Relaxed crystal structures

NiB2 (Pmmn), relaxed in PBE:
{"group": "Pmmn", "origin": 2, "cell": {"a": 4.737, "b": 2.681, "c": 3.784}, "sites": [["Ni", "2a", 0.25, 0.25, 0.15], ["B", "4f", 0.0666, 0.25, 0.6452]]}

NiB (I4/mmm), relaxed in r2SCAN:
{"group": "I4/mmm", "cell": {"a": 3.442, "c": 7.3}, "sites": [["Ni", "4d", 0, 0.5, 0.25], ["B", "4e", 0, 0, 0.3848]]}

NiB (Pbca), relaxed in r2SCAN:
{"group": "Pbca", "cell": {"a": 3.855, "b": 7.663, "c": 4.356}, "sites": [["Ni", "8c", 0.6038, 0.1491, 0.948], ["B", "8c", 0.0993, 0.0834, 0.1013]]}

Ni6B5 (C2), relaxed in r2SCAN:
{"group": "C2", "cell": {"a": 6.499, "b": 7.291, "c": 4.084, "beta": 109.82}, "sites": [["Ni", "2a", 0, 0.147, 0], ["Ni", "4c", 0.6656, 0.1553, 0.3268], ["Ni", "4c", 0.8321, 0.8638, 0.1661], ["Ni", "2b", 0, 0.369, 0.5], ["B", "4c", 0.6727, 0.4388, 0.3367], ["B", "4c", 0.8387, 0.5777, 0.1626], ["B", "2b", 0, 0.0782, 0.5]]}

Ni3B2 (C2/c), relaxed in r2SCAN:
{"group": "C2/c", "cell": {"a": 6.373, "b": 7.353, "c": 3.982, "beta": 110.69}, "sites": [["Ni", "4e", 0, 0.8811, 0.25], ["Ni", "8f", 0.6684, 0.8937, 0.5769], ["B", "8f", 0.6668, 0.179, 0.5884]]}
